Relaxed structures: F-43m AlAs(110) on Pnnm FeAs2(010)

4 cells of AlAs(110) on 6 of FeAs2(010), with [001] along [001]; the film is strained by +1.1% and −1.9% in the plane and +0.0% along its normal. The learned potential PET-MAD placed the film on the substrate, for up to three pairs of terminations. DFT then relaxed up to 6 Å on each side of the interface, with the rest of the substrate held and the rest of the film rigid, and the same atoms of each slab alone.

The interface (36 Al, 132 As and 48 Fe atoms), relaxed in r2SCAN+rVV10:
216
Lattice="5.7271 0 0 0 15.7233 0 0 0 53.76" pbc="T T F"
As 0.003 4.291 6.604
As 2.867 4.291 6.604
As 0.003 9.532 6.604
As 2.867 9.532 6.604
As 0.003 14.773 6.604
As 2.867 14.773 6.604
Fe 1.431 2.688 7.562
Fe 4.295 2.688 7.562
Fe 1.431 7.929 7.562
Fe 4.295 7.929 7.562
Fe 1.431 13.17 7.562
Fe 4.295 13.17 7.562
As 0.005 0.962 8.247
As 2.869 0.962 8.247
As 0.005 6.203 8.247
As 2.869 6.203 8.247
As 0.005 11.444 8.247
As 2.869 11.444 8.247
As 1.433 3.563 9.634
As 4.297 3.563 9.634
As 1.433 8.804 9.634
As 4.297 8.804 9.634
As 1.433 14.045 9.634
As 4.297 14.045 9.634
Fe 0.003 0.005 10.423
Fe 2.866 0.005 10.423
Fe 0.003 5.246 10.423
Fe 2.866 5.246 10.423
Fe 0.003 10.487 10.423
Fe 2.866 10.487 10.423
As 1.434 1.667 11.24
As 4.297 1.667 11.24
As 1.434 6.908 11.24
As 4.297 6.908 11.24
As 1.434 12.149 11.24
As 4.297 12.149 11.24
As 0 4.306 12.56
As 2.864 4.306 12.56
As 0 9.547 12.56
As 2.864 9.547 12.56
As 0 14.788 12.56
As 2.864 14.788 12.56
Fe 1.432 2.621 13.378
Fe 4.295 2.621 13.378
Fe 1.432 7.862 13.378
Fe 4.295 7.862 13.378
Fe 1.432 13.103 13.378
Fe 4.295 13.103 13.378
As 0 0.935 14.196
As 2.864 0.935 14.196
As 0 6.177 14.196
As 2.864 6.177 14.196
As 0 11.418 14.196
As 2.864 11.418 14.196
As 1.432 3.556 15.536
As 4.295 3.556 15.536
As 1.432 8.797 15.536
As 4.295 8.797 15.536
As 1.432 14.038 15.536
As 4.295 14.038 15.536
Fe 0 0 16.354
Fe 2.864 0 16.354
Fe 0 5.241 16.354
Fe 2.864 5.241 16.354
Fe 0 10.482 16.354
Fe 2.864 10.482 16.354
As 1.432 1.685 17.172
As 4.295 1.685 17.172
As 1.432 6.926 17.172
As 4.295 6.926 17.172
As 1.432 12.167 17.172
As 4.295 12.167 17.172
As 0 4.306 18.512
As 2.864 4.306 18.512
As 0 9.547 18.512
As 2.864 9.547 18.512
As 0 14.788 18.512
As 2.864 14.788 18.512
Fe 1.432 2.621 19.33
Fe 4.295 2.621 19.33
Fe 1.432 7.862 19.33
Fe 4.295 7.862 19.33
Fe 1.432 13.103 19.33
Fe 4.295 13.103 19.33
As 0 0.935 20.148
As 2.864 0.935 20.148
As 0 6.177 20.148
As 2.864 6.177 20.148
As 0 11.418 20.148
As 2.864 11.418 20.148
As 1.432 3.556 21.488
As 4.295 3.556 21.488
As 1.432 8.797 21.488
As 4.295 8.797 21.488
As 1.432 14.038 21.488
As 4.295 14.038 21.488
Fe 0 0 22.306
Fe 2.864 0 22.306
Fe 0 5.241 22.306
Fe 2.864 5.241 22.306
Fe 0 10.482 22.306
Fe 2.864 10.482 22.306
As 1.432 1.685 23.124
As 4.295 1.685 23.124
As 1.432 6.926 23.124
As 4.295 6.926 23.124
As 1.432 12.167 23.124
As 4.295 12.167 23.124
As 2.855 4.296 24.446
As 5.726 4.287 24.437
As 0.004 14.759 24.444
As 2.878 9.534 24.46
As 5.718 9.525 24.47
As 2.852 14.78 24.458
Fe 1.427 2.624 25.248
Fe 4.284 2.621 25.272
Fe 4.295 7.832 25.311
Fe 1.441 7.874 25.308
Fe 1.435 13.086 25.316
Fe 4.283 13.119 25.278
As 5.716 0.933 26.03
As 2.833 0.948 26.07
As 0.011 6.169 26.063
As 2.86 6.165 26.093
As 2.895 11.411 26.087
As 5.712 11.421 26.089
As 1.409 3.552 27.368
As 4.278 3.592 27.402
As 4.245 14.112 27.405
As 4.304 8.776 27.492
As 1.473 8.942 27.456
As 1.425 14.076 27.471
Fe 5.699 0.036 28.111
Fe 0.047 5.254 28.15
Fe 2.753 0.11 28.21
Fe 2.813 5.235 28.218
Fe 3.081 10.531 28.24
Fe 5.602 10.551 28.191
As 4.298 1.698 28.95
As 1.437 6.958 28.897
As 1.281 1.75 29.037
As 1.452 12.03 28.985
As 4.367 6.79 29.093
As 4.33 12.302 29.062
Al 3.221 9.933 30.636
As 2.196 4.135 30.839
As 2.286 15.587 30.905
As 1.904 7.907 31.14
Al 3.466 2.048 31.212
Al 3.616 13.574 31.18
Al 3.516 6.099 31.324
As 1.92 11.88 31.377
As 4.675 9.854 32.841
Al 0.797 4.014 32.878
Al 0.774 15.715 32.872
As 5.106 2.015 32.989
Al 0.473 7.988 33.098
As 4.965 13.843 33.143
As 5.014 5.911 33.167
Al 0.403 11.762 33.211
As 2.064 0.095 34.978
Al 3.593 2.016 34.963
As 2.082 3.946 34.985
Al 3.468 5.928 35.047
As 2.03 7.919 35.004
Al 3.478 9.862 34.989
As 2.045 11.824 35.033
Al 3.447 13.841 35.044
Al 0.634 0.058 37.007
As 4.915 2.024 37.007
Al 0.634 3.989 37.007
As 4.915 5.955 37.007
Al 0.634 7.92 37.007
As 4.915 9.886 37.007
Al 0.634 11.851 37.007
As 4.915 13.817 37.007
As 2.052 0.059 39.01
Al 3.498 2.024 39.011
As 2.052 3.99 39.01
Al 3.498 5.955 39.011
As 2.052 7.921 39.01
Al 3.498 9.886 39.011
As 2.052 11.852 39.01
Al 3.498 13.816 39.011
Al 0.634 0.058 41.014
As 4.915 2.024 41.014
Al 0.634 3.989 41.014
As 4.915 5.955 41.014
Al 0.634 7.92 41.014
As 4.915 9.886 41.014
Al 0.634 11.851 41.014
As 4.915 13.817 41.014
As 2.023 0.06 43.036
Al 3.481 2.026 42.993
As 2.023 3.991 43.036
Al 3.481 5.957 42.993
As 2.023 7.922 43.036
Al 3.481 9.888 42.993
As 2.023 11.853 43.036
Al 3.481 13.818 42.993
As 4.923 2.021 44.993
As 4.923 5.952 44.993
As 4.923 9.883 44.993
As 4.923 13.814 44.993
Al 0.649 0.056 45.112
Al 0.649 3.986 45.112
Al 0.649 7.917 45.112
Al 0.649 11.848 45.112
Al 3.061 2.023 46.537
Al 3.061 5.954 46.537
Al 3.061 9.885 46.537
Al 3.061 13.816 46.537
As 1.882 0.056 47.233
As 1.882 3.986 47.233
As 1.882 7.917 47.233
As 1.882 11.848 47.233

The strained slab of F-43m AlAs(110) alone (36 Al and 36 As atoms), relaxed in r2SCAN+rVV10:
72
Lattice="5.7271 0 0 0 15.7233 0 0 0 30.24" pbc="T T F"
As 1.838 0.09 6.9
As 1.838 4.021 6.9
As 1.838 7.952 6.9
As 1.838 11.883 6.9
Al 3.018 2.058 7.595
Al 3.018 5.988 7.594
Al 3.018 9.919 7.595
Al 3.018 13.85 7.594
Al 0.607 0.09 9.02
Al 0.607 4.021 9.02
Al 0.607 7.952 9.02
Al 0.607 11.882 9.02
As 4.88 2.055 9.137
As 4.88 5.986 9.137
As 4.88 9.917 9.137
As 4.88 13.848 9.137
As 1.985 0.095 11.095
Al 3.443 2.06 11.136
As 1.985 4.026 11.095
Al 3.443 5.991 11.136
As 1.985 7.957 11.095
Al 3.443 9.922 11.136
As 1.985 11.887 11.095
Al 3.443 13.853 11.136
Al 0.594 0.093 13.115
As 4.875 2.059 13.114
Al 0.594 4.024 13.115
As 4.875 5.99 13.114
Al 0.594 7.954 13.115
As 4.875 9.921 13.114
Al 0.594 11.885 13.115
As 4.875 13.851 13.114
As 2.011 0.093 15.118
Al 3.457 2.058 15.118
As 2.011 4.024 15.118
Al 3.457 5.989 15.118
As 2.011 7.955 15.118
Al 3.457 9.92 15.118
As 2.011 11.886 15.118
Al 3.457 13.851 15.118
Al 0.594 0.093 17.121
As 4.875 2.059 17.121
Al 0.594 4.024 17.121
As 4.875 5.99 17.121
Al 0.594 7.954 17.121
As 4.875 9.921 17.121
Al 0.594 11.885 17.121
As 4.875 13.851 17.121
As 1.982 0.095 19.143
Al 3.44 2.06 19.101
As 1.982 4.026 19.143
Al 3.44 5.991 19.101
As 1.982 7.957 19.143
Al 3.44 9.922 19.101
As 1.982 11.887 19.143
Al 3.44 13.853 19.101
As 4.882 2.055 21.1
As 4.882 5.986 21.1
As 4.882 9.917 21.1
As 4.882 13.848 21.1
Al 0.608 0.09 21.219
Al 0.608 4.021 21.219
Al 0.608 7.952 21.219
Al 0.608 11.882 21.219
Al 3.02 2.058 22.645
Al 3.02 5.988 22.645
Al 3.02 9.919 22.645
Al 3.02 13.85 22.645
As 1.842 0.09 23.34
As 1.842 4.021 23.34
As 1.842 7.952 23.34
As 1.842 11.883 23.34
